Relaxed structures from a DFT study of interstitial F at the Σ3 (111)[1-10] symmetric tilt grain boundary in CsCl-type NiAl

They can include metastable forms and reference structures, such as a clean host or a free molecule. Learned potentials proposed many of the starting structures, and made any amorphous part.

A bicrystal and its third vector (Al64FNi64), relaxed in r2SCAN:
129
Lattice="8.0999 0 0 4.05 7.0148 0 0 0 27.1985" pbc="T T T"
Al 1.017 0.586 0
Al 5.066 0.587 0
Al 3.042 4.094 0
Al 7.091 4.094 0
Ni 5.066 2.925 1.182
Ni 9.116 2.926 1.182
Ni 7.092 6.432 1.182
Ni 11.141 6.432 1.182
Al 3.042 1.756 1.758
Al 7.091 1.756 1.758
Al 5.066 5.263 1.758
Al 9.116 5.264 1.754
Ni 1.017 0.587 2.577
Ni 5.066 0.586 2.582
Ni 3.04 4.095 2.582
Ni 7.093 4.095 2.582
Al 5.067 2.926 3.524
Al 9.117 2.922 3.525
Al 7.09 6.434 3.525
Al 11.143 6.434 3.525
Ni 3.042 1.757 4.289
Ni 7.092 1.757 4.289
Ni 5.067 5.265 4.289
Ni 9.117 5.264 4.282
Al 1.017 0.587 5.116
Al 5.067 0.589 5.113
Al 3.043 4.095 5.112
Al 7.091 4.095 5.112
Ni 5.067 2.927 5.978
Ni 9.117 2.927 5.977
Ni 7.094 6.432 5.977
Ni 11.141 6.432 5.977
Al 3.041 1.756 6.779
Al 7.093 1.756 6.778
Al 5.067 5.266 6.781
Al 9.117 5.264 6.771
Ni 1.017 0.587 7.6
Ni 5.067 0.582 7.589
Ni 3.038 4.097 7.583
Ni 7.096 4.097 7.583
Al 5.067 2.927 8.433
Al 9.117 2.923 8.454
Al 7.09 6.433 8.459
Al 11.145 6.433 8.459
Ni 9.117 5.261 9.238
Ni 3.048 1.758 9.268
Ni 7.086 1.758 9.267
Ni 5.067 5.257 9.275
Al 1.017 0.589 10.046
Al 5.068 0.579 10.046
Al 3.031 4.1 10.044
Al 7.104 4.1 10.044
Ni 5.068 2.914 10.906
Ni 9.118 2.932 11.007
Ni 7.097 6.436 11.029
Ni 11.139 6.436 11.03
Al 9.118 5.28 11.727
Al 3.053 1.771 11.792
Al 7.082 1.77 11.791
Al 5.068 5.286 11.788
Ni 1.018 0.608 12.386
Ni 5.068 0.617 12.404
Ni 3.167 4.071 12.388
Ni 6.969 4.07 12.388
Al 9.116 2.756 13.599
Al 5.068 2.912 13.599
F 9.12 4.763 13.599
Al 6.994 6.526 13.599
Al 11.243 6.527 13.599
Ni 1.018 0.608 14.812
Ni 5.068 0.617 14.795
Ni 3.167 4.071 14.81
Ni 6.969 4.07 14.81
Al 3.053 1.77 15.406
Al 7.082 1.77 15.407
Al 5.068 5.286 15.41
Al 9.118 5.28 15.471
Ni 9.118 2.932 16.191
Ni 7.097 6.436 16.169
Ni 11.139 6.436 16.169
Ni 5.068 2.914 16.292
Al 1.017 0.589 17.153
Al 5.068 0.579 17.153
Al 3.031 4.1 17.154
Al 7.103 4.1 17.154
Ni 3.048 1.758 17.931
Ni 7.086 1.758 17.931
Ni 5.067 5.257 17.923
Ni 9.117 5.261 17.96
Al 9.117 2.923 18.744
Al 7.09 6.433 18.739
Al 11.145 6.433 18.739
Al 5.067 2.927 18.765
Ni 1.017 0.587 19.599
Ni 5.067 0.582 19.61
Ni 3.038 4.097 19.615
Ni 7.096 4.097 19.615
Al 3.041 1.756 20.42
Al 7.093 1.756 20.42
Al 5.067 5.266 20.417
Al 9.117 5.264 20.428
Ni 5.067 2.927 21.22
Ni 9.117 2.927 21.221
Ni 7.094 6.432 21.221
Ni 11.141 6.432 21.221
Al 1.017 0.587 22.083
Al 5.067 0.589 22.085
Al 3.043 4.095 22.087
Al 7.091 4.095 22.087
Ni 3.042 1.757 22.909
Ni 7.092 1.757 22.909
Ni 5.067 5.265 22.909
Ni 9.117 5.264 22.916
Al 5.067 2.926 23.674
Al 9.117 2.922 23.674
Al 7.09 6.434 23.674
Al 11.143 6.434 23.674
Ni 1.017 0.587 24.622
Ni 5.067 0.586 24.617
Ni 3.04 4.095 24.617
Ni 7.093 4.095 24.616
Al 3.042 1.756 25.44
Al 7.091 1.756 25.44
Al 5.066 5.263 25.44
Al 9.116 5.264 25.445
Ni 5.066 2.925 26.016
Ni 9.116 2.926 26.016
Ni 7.092 6.432 26.016
Ni 11.141 6.432 26.016
